Relaxed structures: Fm-3m ScSb(100) on P63/mmc CuAlO2(10-10)

4 cells of ScSb(100) on 2 of CuAlO2(10-10), with [001] along [1-210]; the film is strained by −3.5% and −3.8% in the plane and +1.4% along its normal. The learned potential PET-MAD placed the film on the substrate, for up to three pairs of terminations. DFT then relaxed up to 6 Å on each side of the interface, with the rest of the substrate held and the rest of the film rigid, and the same atoms of each slab alone.

The interface (32 Al, 32 Cu, 64 O, 16 Sb and 16 Sc atoms), relaxed in r2SCAN+rVV10:
160
Lattice="5.667 0 0 0 11.297 0 0 0 44.8" pbc="T T F"
O 0 0.961 7.106
O 2.833 0.961 7.106
Cu 0 2.819 7.077
Cu 2.834 2.819 7.077
O 2.831 4.678 7.107
O 5.665 4.678 7.107
Al 1.416 0.203 7.925
Al 4.25 0.203 7.925
Al 1.415 5.437 7.924
Al 4.249 5.437 7.924
O 2.831 6.596 8.634
O 5.665 6.596 8.634
O 2.833 10.343 8.636
O 5.666 10.343 8.636
Cu 2.831 8.469 8.734
Cu 5.665 8.469 8.734
O 1.417 0.965 9.612
O 4.251 0.965 9.612
Cu 1.416 2.822 9.61
Cu 4.249 2.822 9.61
O 1.416 4.679 9.612
O 4.249 4.679 9.612
Al 2.833 5.67 10.37
Al 5.666 5.67 10.37
Al 0 11.273 10.371
Al 2.833 11.273 10.371
O 1.416 6.624 11.183
O 4.25 6.624 11.183
Cu 1.418 8.472 11.175
Cu 4.251 8.472 11.175
O 1.417 10.319 11.184
O 4.251 10.319 11.184
O 0 0.956 12.016
O 2.834 0.956 12.016
Cu 0.001 2.824 12.013
Cu 2.834 2.824 12.013
O 2.833 4.691 12.015
O 5.666 4.691 12.015
Al 1.417 0 12.833
Al 4.25 0 12.833
Al 1.417 5.649 12.833
Al 4.25 5.649 12.833
O 0 6.611 13.651
O 2.834 6.611 13.651
Cu 0 8.473 13.651
Cu 2.834 8.473 13.651
O 0 10.334 13.651
O 2.834 10.334 13.651
O 1.417 0.963 14.469
O 4.25 0.963 14.469
Cu 1.417 2.824 14.469
Cu 4.25 2.824 14.469
O 1.417 4.686 14.469
O 4.25 4.686 14.469
Al 0 0 15.287
Al 2.834 0 15.287
Al 0 5.649 15.287
Al 2.834 5.649 15.287
O 1.417 6.611 16.105
O 4.25 6.611 16.105
Cu 1.417 8.473 16.105
Cu 4.25 8.473 16.105
O 1.417 10.334 16.105
O 4.25 10.334 16.105
O 0 0.963 16.923
O 2.834 0.963 16.923
Cu 0 2.824 16.923
Cu 2.834 2.824 16.923
O 0 4.686 16.923
O 2.834 4.686 16.923
Al 1.417 0 17.741
Al 4.25 0 17.741
Al 1.417 5.649 17.741
Al 4.25 5.649 17.741
O 0 6.611 18.558
O 2.834 6.611 18.558
Cu 0 8.473 18.558
Cu 2.834 8.473 18.558
O 0 10.334 18.558
O 2.834 10.334 18.558
O 1.417 0.963 19.377
O 4.25 0.963 19.377
Cu 1.417 2.824 19.377
Cu 4.25 2.824 19.377
O 1.417 4.686 19.377
O 4.25 4.686 19.377
Al 0 0 20.195
Al 2.834 0 20.195
Al 0 5.649 20.195
Al 2.834 5.649 20.195
O 1.417 6.608 21.01
O 4.25 6.613 21.017
Cu 1.417 8.473 21.01
Cu 4.25 8.473 21.01
O 1.417 10.337 21.01
O 4.25 10.333 21.017
O 2.841 0.968 21.838
O 5.66 0.968 21.838
O 2.84 4.68 21.838
O 5.66 4.68 21.837
Cu 2.836 2.824 21.854
Cu 5.664 2.824 21.854
Al 1.417 0.027 22.643
Al 1.417 5.62 22.643
Al 4.25 0.008 22.655
Al 4.25 5.64 22.655
O 0.019 6.617 23.439
O 2.815 6.616 23.439
Cu 0.026 8.472 23.443
Cu 2.807 8.472 23.444
O 0.019 10.328 23.439
O 2.814 10.328 23.439
O 1.417 0.955 24.304
Cu 1.417 2.824 24.34
Cu 4.25 2.824 24.298
O 1.417 4.693 24.303
O 4.25 0.969 24.37
O 4.25 4.679 24.37
Al 2.835 5.757 25.091
Al 5.666 5.756 25.091
Al 2.834 11.188 25.09
Al 5.666 11.188 25.09
O 4.25 6.659 25.771
Cu 4.251 8.473 25.815
O 4.25 10.286 25.77
O 1.416 6.338 26.11
O 1.416 10.602 26.109
Cu 1.417 8.472 26.22
Sb 1.412 2.818 27.704
Sc 1.414 11.252 28.25
Sc 1.414 5.68 28.25
Sc 4.246 2.817 28.546
Sb 4.246 0.011 28.588
Sb 4.247 5.622 28.585
Sb 1.41 8.466 28.764
Sc 4.244 8.465 28.811
Sb 1.411 0.013 31.498
Sc 4.245 0.014 31.527
Sc 1.411 2.817 31.517
Sb 4.245 2.817 31.497
Sb 1.411 5.622 31.497
Sc 4.245 5.62 31.525
Sc 1.411 8.466 31.615
Sb 4.245 8.465 31.65
Sb 1.411 2.817 34.465
Sb 4.245 5.641 34.465
Sb 1.411 8.465 34.465
Sb 4.245 11.29 34.465
Sc 4.245 2.816 34.58
Sc 1.412 5.64 34.58
Sc 4.245 8.464 34.58
Sc 1.412 11.288 34.58
Sc 1.411 2.822 37.316
Sc 4.245 5.646 37.316
Sc 1.411 8.47 37.316
Sc 4.245 11.295 37.316
Sb 4.246 2.82 37.7
Sb 1.413 5.644 37.7
Sb 4.246 8.469 37.7
Sb 1.413 11.293 37.7

The strained slab of Fm-3m ScSb(100) alone (16 Sb and 16 Sc atoms), relaxed in r2SCAN+rVV10:
32
Lattice="5.667 0 0 0 11.297 0 0 0 22.4" pbc="T T F"
Sb 1.407 2.819 6.591
Sb 4.241 5.644 6.591
Sb 1.407 8.468 6.591
Sb 4.241 11.292 6.591
Sc 4.24 2.819 6.92
Sc 1.407 5.644 6.92
Sc 4.241 8.468 6.92
Sc 1.407 11.292 6.92
Sc 1.407 2.816 9.635
Sc 4.239 5.64 9.636
Sc 1.406 8.465 9.636
Sc 4.239 11.289 9.636
Sb 4.24 2.816 9.795
Sb 1.406 5.641 9.795
Sb 4.24 8.465 9.795
Sb 1.406 11.289 9.795
Sb 1.406 2.811 12.635
Sb 4.239 5.635 12.635
Sb 1.406 8.459 12.635
Sb 4.239 11.284 12.635
Sc 4.24 2.81 12.75
Sc 1.407 5.634 12.75
Sc 4.24 8.458 12.75
Sc 1.407 11.283 12.75
Sc 1.406 2.816 15.486
Sc 4.24 5.64 15.486
Sc 1.406 8.464 15.486
Sc 4.24 11.289 15.486
Sb 4.241 2.814 15.87
Sb 1.408 5.639 15.87
Sb 4.241 8.463 15.87
Sb 1.408 11.287 15.87
